Relaxed structures: TiN(001) on TaN(10−10) (tungsten carbide structure)

The metal film is strained to fit the substrate, and the learned potential PET-MAD placed it. DFT then relaxed the substrate's upper half and the film's two nearest planes, with the rest of the film rigid.

The substrate's slab alone (20 N and 20 Ta atoms), relaxed in r2SCAN+rVV10:
40
Lattice="-2.9298 -5.76 0 5.8596 -2.88 0 0 0 28.5036" pbc="T T F"
N -0.025 -5.778 5.5
N 2.905 -5.778 5.5
N -0.025 -2.898 5.5
N 2.905 -2.898 5.5
N 5.835 -2.898 5.5
Ta 1.441 -7.217 5.958
Ta -1.488 -4.337 5.958
Ta 1.441 -4.337 5.958
Ta 4.371 -4.337 5.958
Ta 1.441 -1.457 5.958
Ta 0 -5.761 8.303
Ta 2.93 -5.761 8.303
Ta 0 -2.881 8.303
Ta 2.93 -2.881 8.303
Ta 0 -0.001 8.303
N 1.465 -7.2 9.175
N -1.465 -4.32 9.175
N 1.465 -4.32 9.175
N 4.395 -4.32 9.175
N 1.465 -1.44 9.175
Ta -1.465 -5.76 10.866
Ta 1.465 -5.76 10.866
Ta -1.465 -2.88 10.866
Ta 1.465 -2.88 10.866
Ta 4.395 -2.88 10.866
N 2.93 -7.2 11.704
N 0 -4.32 11.704
N 2.93 -4.32 11.704
N 0 -1.44 11.704
N 2.93 -1.44 11.704
Ta 0 -5.761 13.458
Ta 2.93 -5.761 13.458
Ta 0 -2.881 13.458
Ta 2.93 -2.881 13.458
Ta 0 -0.001 13.458
N 1.465 -7.201 14.061
N -1.465 -4.321 14.061
N 1.465 -4.321 14.061
N 4.395 -4.321 14.061
N 1.465 -1.44 14.061

The strained film alone (20 N and 20 Ti atoms), relaxed in r2SCAN+rVV10:
40
Lattice="-2.9298 -5.76 0 5.8596 -2.88 0 0 0 28.5036" pbc="T T F"
N 1.473 -6.75 16.191
N 3.817 -5.022 16.191
N -0.285 -4.446 16.191
N 2.059 -2.718 16.191
N 0.301 -0.414 16.191
Ti 3.524 -7.038 16.365
Ti -0.577 -6.462 16.365
Ti 1.766 -4.734 16.365
Ti 4.11 -3.006 16.365
Ti 0.009 -2.43 16.365
N 3.524 -7.037 18.389
Ti 1.473 -6.749 18.389
N -0.578 -6.461 18.389
Ti 3.817 -5.021 18.389
N 1.766 -4.733 18.389
Ti -0.285 -4.445 18.389
N 4.11 -3.005 18.389
Ti 2.059 -2.717 18.389
N 0.008 -2.429 18.389
Ti 0.301 -0.413 18.389
Ti 3.523 -7.038 20.541
N 1.472 -6.75 20.541
Ti -0.578 -6.462 20.541
N 3.816 -5.022 20.541
Ti 1.766 -4.734 20.541
N -0.285 -4.446 20.541
Ti 4.109 -3.006 20.541
N 2.059 -2.718 20.541
Ti 0.008 -2.43 20.541
N 0.301 -0.414 20.541
N 3.523 -7.038 22.654
Ti 1.473 -6.75 22.654
N -0.578 -6.462 22.654
Ti 3.816 -5.022 22.654
N 1.766 -4.734 22.654
Ti -0.285 -4.446 22.654
N 4.109 -3.006 22.654
Ti 2.059 -2.718 22.654
N 0.008 -2.43 22.654
Ti 0.301 -0.414 22.654
